Relaxed structures from a DFT study of these cases:
- a 2-atom Zn cluster on monolayer WSe2
- a single Zn adatom on monolayer WSe2
- a 3-atom Zn cluster on monolayer WSe2
- a 4-atom Zn cluster on monolayer WSe2
- a 5-atom Zn cluster on monolayer WSe2
- a 6-atom Zn cluster on monolayer WSe2

They can include metastable forms and reference structures, such as a clean host or a free molecule. Learned potentials proposed many of the starting structures, and made any amorphous part.

A slab (Se32W16Zn6), relaxed in rev-vdW-DF2:
54
Lattice="13.2181 0 0 6.609 11.4472 0 0 0 21.8338" pbc="T T F"
Se 1.662 0.96 1.98
Se 4.96 0.958 1.992
Se 8.258 0.958 1.992
Se 11.556 0.96 1.98
Se 3.31 3.816 1.992
Se 6.609 3.816 2.005
Se 9.908 3.816 1.992
Se 13.218 3.819 1.982
Se 4.959 6.673 1.992
Se 8.259 6.673 1.993
Se 11.564 6.676 1.99
Se 14.872 6.676 1.99
Se 6.609 9.528 1.98
Se 9.916 9.538 1.982
Se 13.218 9.542 1.99
Se 16.52 9.538 1.982
W 0 0 3.644
W 6.609 0.001 3.674
W 4.953 2.86 3.682
W 8.265 2.86 3.681
W 11.568 2.868 3.667
W 14.868 2.868 3.667
W 3.305 5.723 3.674
W 6.609 5.728 3.681
W 9.913 5.723 3.674
W 13.218 5.723 3.669
W 8.267 8.584 3.667
W 11.565 8.586 3.669
W 14.871 8.586 3.668
W 18.169 8.584 3.667
W 9.918 11.443 3.667
W 16.518 11.443 3.667
Se 1.64 0.947 5.338
Se 11.578 0.947 5.338
Se 6.609 9.553 5.338
Se 4.952 0.948 5.359
Se 8.266 0.948 5.359
Se 3.297 3.815 5.359
Se 6.609 3.816 5.363
Se 9.921 3.815 5.359
Se 13.218 3.814 5.352
Se 4.954 6.684 5.359
Se 8.264 6.684 5.359
Se 11.568 6.678 5.353
Se 14.869 6.679 5.353
Se 9.912 9.54 5.352
Se 13.218 9.537 5.353
Se 16.524 9.54 5.352
Zn 13.219 1.711 8.043
Zn 8.103 10.59 8.043
Zn 18.328 10.586 8.047
Zn 2.647 1.532 8.384
Zn 10.574 1.533 8.38
Zn 6.611 8.4 8.383

A slab (Se32W16Zn6), relaxed in PBEsol:
54
Lattice="13.0828 0 0 6.5414 11.33 0 0 0 21.6103" pbc="T T F"
Se 16.357 9.443 1.946
Se 1.637 0.944 1.971
Se 4.903 0.945 1.954
Se 8.174 0.947 1.952
Se 11.453 0.946 1.958
Se 3.266 3.777 1.965
Se 6.541 3.782 1.959
Se 9.813 3.777 1.959
Se 13.086 3.772 1.964
Se 4.908 6.604 1.958
Se 8.173 6.611 1.963
Se 11.445 6.608 1.953
Se 14.719 6.601 1.953
Se 6.548 9.444 1.961
Se 9.809 9.443 1.962
Se 13.079 9.443 1.961
W 3.281 -0.001 3.637
W 6.535 0.012 3.628
W 9.812 0.002 3.621
W 1.637 2.833 3.643
W 4.908 2.831 3.631
W 8.176 2.835 3.629
W 11.445 2.833 3.635
W 3.272 5.669 3.636
W 6.539 5.666 3.637
W 9.812 5.666 3.63
W 13.08 5.667 3.629
W 4.909 8.494 3.624
W 8.177 8.497 3.639
W 11.439 8.489 3.63
W 14.727 8.487 3.617
W 19.621 11.328 3.639
Se 1.638 0.939 5.309
Se 4.915 0.946 5.318
Se 8.176 0.945 5.309
Se 11.438 0.943 5.309
Se 3.277 3.778 5.309
Se 6.542 3.775 5.307
Se 9.809 3.778 5.305
Se 13.079 3.78 5.308
Se 4.902 6.616 5.315
Se 8.178 6.606 5.309
Se 11.446 6.609 5.312
Se 14.714 6.614 5.314
Se 6.536 9.438 5.311
Se 9.817 9.438 5.319
Se 13.092 9.441 5.292
Se 16.353 9.446 5.283
Zn 11.679 8.579 7.751
Zn 12.954 10.813 7.894
Zn 14.22 8.207 8.112
Zn 16.827 8.301 8.207
Zn 15.648 10.579 8.183
Zn 15.395 9.091 10.288

A slab (Se32W16Zn6), relaxed in rev-vdW-DF2:
54
Lattice="13.2181 0 0 6.609 11.4472 0 0 0 21.8338" pbc="T T F"
Se 1.653 0.953 1.995
Se 4.954 0.957 1.987
Se 8.261 0.957 1.984
Se 11.568 0.955 1.988
Se 3.305 3.815 1.992
Se 6.608 3.815 1.989
Se 9.915 3.817 1.99
Se 13.218 3.813 1.991
Se 4.957 6.677 1.987
Se 8.263 6.679 1.991
Se 11.563 6.677 1.987
Se 14.871 6.673 1.984
Se 6.61 9.54 1.991
Se 9.913 9.54 1.99
Se 13.215 9.539 1.99
Se 16.526 9.538 1.983
W 3.309 -0.001 3.671
W 6.606 0.007 3.666
W 9.914 0.001 3.664
W 1.653 2.862 3.674
W 4.958 2.862 3.673
W 8.261 2.864 3.669
W 11.565 2.861 3.673
W 3.306 5.725 3.67
W 6.609 5.723 3.669
W 9.914 5.724 3.672
W 13.217 5.724 3.667
W 4.959 8.583 3.669
W 8.262 8.585 3.673
W 11.56 8.581 3.671
W 14.874 8.58 3.661
W 19.825 11.446 3.674
Se 13.223 9.541 5.344
Se 16.52 9.541 5.338
Se 1.653 0.952 5.354
Se 4.961 0.954 5.356
Se 8.261 0.955 5.351
Se 11.561 0.951 5.356
Se 3.305 3.817 5.354
Se 6.611 3.818 5.354
Se 9.912 3.816 5.354
Se 13.217 3.817 5.353
Se 4.958 6.676 5.354
Se 8.26 6.677 5.354
Se 11.566 6.676 5.354
Se 14.869 6.679 5.352
Se 6.608 9.538 5.357
Se 9.914 9.538 5.358
Zn 11.853 8.684 8.198
Zn 13.162 11.105 8.221
Zn 14.582 8.339 8.327
Zn 16.07 10.781 8.468
Zn 17.319 8.38 8.563
Zn 15.7 9.233 10.683
